Relaxed structures: I-42d ZnSnAs2(100) on Fm-3m Ar(100)

2 cells of ZnSnAs2(100) on 10 of Ar(100), with [001] along [01-2]; the film is strained by −1.1% and −1.1% in the plane and +1.1% along its normal. The learned potential PET-MAD placed the film on the substrate, for up to three pairs of terminations. DFT then relaxed up to 6 Å on each side of the interface, with the rest of the substrate held and the rest of the film rigid, and the same atoms of each slab alone.

The interface (70 Ar, 64 As, 32 Sn and 32 Zn atoms), relaxed in r2SCAN+rVV10:
198
Lattice="3.6603 10.981 0 -10.981 3.6603 0 0 0 56" pbc="T T F"
Ar -7.377 3.652 6.672
Ar -3.716 3.652 6.672
Ar -0.056 3.652 6.672
Ar -7.377 7.312 6.672
Ar -3.716 7.312 6.672
Ar -0.056 7.312 6.672
Ar -7.377 10.973 6.672
Ar -3.716 10.973 6.672
Ar -0.056 10.973 6.672
Ar 3.604 10.973 6.672
Ar -1.859 1.823 9.412
Ar -9.18 5.484 9.412
Ar -5.52 5.484 9.412
Ar -1.859 5.484 9.412
Ar 1.801 5.484 9.412
Ar -5.52 9.144 9.412
Ar -1.859 9.144 9.412
Ar 1.801 9.144 9.412
Ar -5.52 12.804 9.412
Ar -1.859 12.804 9.412
Ar 0 0 12.139
Ar -7.321 3.66 12.139
Ar -3.66 3.66 12.139
Ar 0 3.66 12.139
Ar -7.321 7.321 12.139
Ar -3.66 7.321 12.139
Ar 0 7.321 12.139
Ar -7.321 10.981 12.139
Ar -3.66 10.981 12.139
Ar 0 10.981 12.139
Ar -5.49 1.83 14.728
Ar -1.83 1.83 14.728
Ar -9.151 5.49 14.728
Ar -5.491 5.49 14.728
Ar -1.83 5.49 14.728
Ar 1.83 5.49 14.728
Ar -5.491 9.151 14.728
Ar -1.83 9.151 14.728
Ar 1.83 9.151 14.728
Ar -5.491 12.811 14.728
Ar 0 0 17.316
Ar -7.321 3.66 17.316
Ar -3.66 3.66 17.316
Ar 0 3.66 17.316
Ar -7.321 7.321 17.316
Ar -3.66 7.321 17.316
Ar 0 7.321 17.316
Ar -7.321 10.981 17.316
Ar -3.66 10.981 17.316
Ar 0 10.981 17.316
Ar -5.422 5.547 20.038
Ar -9.078 9.143 19.991
Ar -5.375 9.148 20.044
Ar -1.785 12.786 19.994
Ar -5.456 12.885 20.045
Ar -1.761 1.814 20.058
Ar -9.086 5.498 20.11
Ar -1.759 5.533 20.055
Ar -1.759 9.168 20.143
Ar 1.864 9.197 20.077
Ar -3.559 3.669 22.637
Ar -7.187 10.931 22.63
Ar -7.118 3.738 22.693
Ar 0.032 3.702 22.672
Ar -3.654 11.143 22.716
Ar 0.243 7.334 22.814
Ar -7.231 7.307 22.893
Ar -0.028 10.928 22.944
Ar -10.938 3.68 23.013
Ar -3.476 7.479 23.065
Zn -3.662 3.236 26.269
Zn -9.151 5.066 26.281
Sn -1.801 8.955 26.442
Sn -7.304 10.79 26.414
As -2.627 1.187 26.484
As -8.136 3.006 26.492
As 0.835 3.514 26.491
As -4.674 5.336 26.473
As 2.554 9.269 26.547
As -0.712 6.72 26.562
As -6.187 8.571 26.558
As -2.909 11.1 26.563
Zn -0.82 11.616 28.046
Zn -6.331 13.447 28.048
Sn -0.936 2.345 28.102
Sn -6.429 4.165 28.099
Zn 1.007 7.9 28.096
Zn -4.473 9.741 28.099
Sn -2.747 5.988 28.162
Sn -8.214 7.821 28.168
As 0.039 9.728 29.445
As -5.454 11.564 29.447
As -5.303 2.338 29.607
As -10.796 4.173 29.608
As 1.745 6.102 29.596
As -3.747 7.935 29.597
As -1.773 4.187 29.762
As -7.259 6.009 29.762
Zn -3.61 3.302 31.074
Zn -9.1 5.132 31.074
Zn 0.052 5.129 31.074
Zn -5.438 6.96 31.074
Sn -1.778 8.788 31.077
Sn -7.268 10.618 31.077
Sn 1.881 10.622 31.077
Sn -3.61 12.452 31.077
As 0.966 3.3 32.42
As -4.524 5.13 32.42
As -2.826 1.518 32.555
As -8.316 3.348 32.555
As -0.73 6.912 32.555
As -6.221 8.742 32.555
As 2.797 8.79 32.69
As -2.693 10.621 32.69
Sn -0.862 2.383 34.036
Sn -6.353 4.213 34.036
Sn -2.695 6.046 34.036
Sn -8.185 7.876 34.036
Zn 0.966 7.877 34.033
Zn -4.525 9.707 34.033
Zn -0.863 11.535 34.033
Zn -6.353 13.365 34.033
As 0.051 9.706 35.379
As -5.439 11.536 35.379
As -5.305 2.336 35.514
As -10.796 4.167 35.514
As 1.749 6.093 35.514
As -3.741 7.923 35.514
As -1.778 4.215 35.649
As -7.269 6.045 35.649
Zn -3.61 3.302 36.992
Zn -9.1 5.132 36.992
Zn 0.052 5.129 36.992
Zn -5.438 6.96 36.992
Sn -1.778 8.788 36.995
Sn -7.268 10.618 36.995
Sn 1.881 10.622 36.995
Sn -3.61 12.452 36.995
As 0.966 3.3 38.338
As -4.524 5.13 38.338
As -2.826 1.518 38.473
As -8.316 3.348 38.473
As -0.73 6.912 38.473
As -6.221 8.742 38.473
As 2.797 8.79 38.608
As -2.693 10.621 38.608
Sn -0.862 2.383 39.954
Sn -6.353 4.213 39.954
Sn -2.695 6.046 39.954
Sn -8.185 7.876 39.954
Zn 0.966 7.877 39.952
Zn -4.525 9.707 39.952
Zn -0.863 11.535 39.951
Zn -6.353 13.365 39.951
As 0.051 9.706 41.297
As -5.439 11.536 41.297
As -5.305 2.336 41.432
As -10.796 4.167 41.432
As 1.749 6.093 41.432
As -3.741 7.923 41.432
As -1.778 4.215 41.567
As -7.269 6.045 41.567
Zn -3.61 3.302 42.91
Zn -9.1 5.132 42.91
Zn 0.052 5.129 42.91
Zn -5.438 6.96 42.91
Sn -1.778 8.788 42.913
Sn -7.268 10.618 42.913
Sn 1.881 10.622 42.913
Sn -3.61 12.452 42.913
As -2.885 1.541 44.328
As 0.962 3.286 44.258
As -8.375 3.371 44.328
As -4.528 5.116 44.258
As -0.701 6.937 44.428
As -6.192 8.767 44.428
As 2.824 8.758 44.516
As -2.667 10.588 44.516
Sn -0.944 2.403 45.823
Sn -6.435 4.233 45.823
Sn -2.724 6.102 45.912
Zn 1.1 7.733 45.948
Sn -8.214 7.932 45.912
Zn -4.391 9.564 45.948
Zn -0.794 11.443 45.85
Zn -6.285 13.274 45.85
As 0.789 10.046 47.153
As 3.075 11.096 47.166
As -4.701 11.876 47.153
As -2.416 12.926 47.166
As -2.018 4.091 47.529
As -7.508 5.921 47.529
As -3.368 8.028 47.556
As -8.859 9.858 47.556
Zn 0.063 5.16 47.687
Zn -5.427 6.99 47.687
Sn 1.538 11.253 49.32
Sn -3.953 13.083 49.32

The strained slab of I-42d ZnSnAs2(100) alone (64 As, 32 Sn and 32 Zn atoms), relaxed in r2SCAN+rVV10:
128
Lattice="3.6603 10.981 0 -10.981 3.6603 0 0 0 38.4" pbc="T T F"
Sn -2.935 8.252 7.051
Sn -8.424 10.082 7.051
Zn -3.616 3.304 8.449
Zn -9.107 5.135 8.449
As -2.601 1.231 8.585
As -8.092 3.061 8.585
As 0.857 3.582 8.644
As -4.634 5.412 8.644
As -1.115 7.689 8.939
As -6.605 9.519 8.939
As -2.3 9.908 8.957
As -7.79 11.738 8.958
Sn -0.934 2.386 10.248
Sn -6.425 4.216 10.248
Zn -0.658 11.601 10.229
Zn -6.149 13.432 10.229
Zn 1.124 7.931 10.324
Zn -4.366 9.761 10.324
Sn -2.746 6.115 10.357
Sn -8.236 7.945 10.356
As 0.074 9.721 11.634
As -5.416 11.551 11.634
As -5.319 2.324 11.726
As -10.809 4.154 11.726
As 1.677 6.116 11.84
As -3.813 7.946 11.84
As -1.793 4.231 11.904
As -7.283 6.062 11.904
Zn -3.624 3.303 13.253
Zn -9.115 5.133 13.253
Zn 0.038 5.131 13.252
Zn -5.453 6.961 13.252
Sn -1.792 8.789 13.256
Sn -7.282 10.62 13.256
Sn 1.866 10.623 13.255
Sn -3.624 12.453 13.255
As 0.952 3.301 14.598
As -4.538 5.132 14.598
As -2.84 1.519 14.733
As -8.331 3.349 14.733
As -0.745 6.913 14.734
As -6.235 8.743 14.734
As 2.783 8.792 14.868
As -2.708 10.622 14.868
Sn -0.877 2.384 16.215
Sn -6.367 4.214 16.215
Sn -2.709 6.047 16.215
Sn -8.2 7.878 16.215
Zn 0.951 7.878 16.212
Zn -4.539 9.708 16.212
Zn -0.877 11.536 16.211
Zn -6.368 13.366 16.211
As 0.037 9.707 17.558
As -5.454 11.537 17.558
As -5.32 2.338 17.693
As -10.81 4.168 17.693
As 1.735 6.095 17.692
As -3.756 7.925 17.692
As -1.792 4.216 17.827
As -7.283 6.046 17.827
Zn -3.624 3.303 19.171
Zn -9.115 5.133 19.171
Zn 0.038 5.131 19.17
Zn -5.453 6.961 19.17
Sn -1.792 8.789 19.174
Sn -7.282 10.62 19.174
Sn 1.866 10.623 19.174
Sn -3.624 12.453 19.174
As 0.952 3.301 20.517
As -4.538 5.132 20.517
As -2.84 1.519 20.651
As -8.331 3.349 20.651
As -0.745 6.913 20.652
As -6.235 8.743 20.652
As 2.783 8.792 20.786
As -2.708 10.622 20.786
Sn -0.877 2.384 22.133
Sn -6.367 4.214 22.133
Sn -2.709 6.047 22.133
Sn -8.2 7.878 22.133
Zn 0.951 7.878 22.13
Zn -4.539 9.708 22.13
Zn -0.877 11.536 22.129
Zn -6.368 13.366 22.129
As 0.037 9.707 23.476
As -5.454 11.537 23.476
As -5.32 2.338 23.611
As -10.81 4.168 23.611
As 1.735 6.095 23.61
As -3.756 7.925 23.61
As -1.792 4.216 23.745
As -7.283 6.046 23.745
Zn -3.624 3.303 25.089
Zn -9.115 5.133 25.089
Zn 0.038 5.131 25.088
Zn -5.453 6.961 25.088
Sn -1.792 8.789 25.092
Sn -7.282 10.62 25.092
Sn 1.866 10.623 25.092
Sn -3.624 12.453 25.092
As 0.948 3.287 26.436
As -4.543 5.117 26.436
As -2.899 1.542 26.506
As -8.389 3.372 26.506
As -0.716 6.938 26.607
As -6.206 8.768 26.607
As 2.809 8.759 26.694
As -2.681 10.589 26.694
Sn -0.959 2.404 28.001
Sn -6.449 4.234 28.001
Zn -0.809 11.444 28.029
Zn -6.299 13.275 28.029
Sn -2.738 6.103 28.091
Zn 1.085 7.734 28.127
Sn -8.229 7.934 28.091
Zn -4.405 9.565 28.127
As 0.775 10.047 29.331
As 3.06 11.097 29.345
As -4.716 11.877 29.331
As -2.43 12.927 29.345
As -2.032 4.092 29.707
As -7.523 5.922 29.707
As -3.383 8.029 29.735
As -8.873 9.859 29.735
Zn 0.049 5.161 29.865
Zn -5.442 6.991 29.865
Sn 1.523 11.254 31.499
Sn -3.967 13.085 31.499
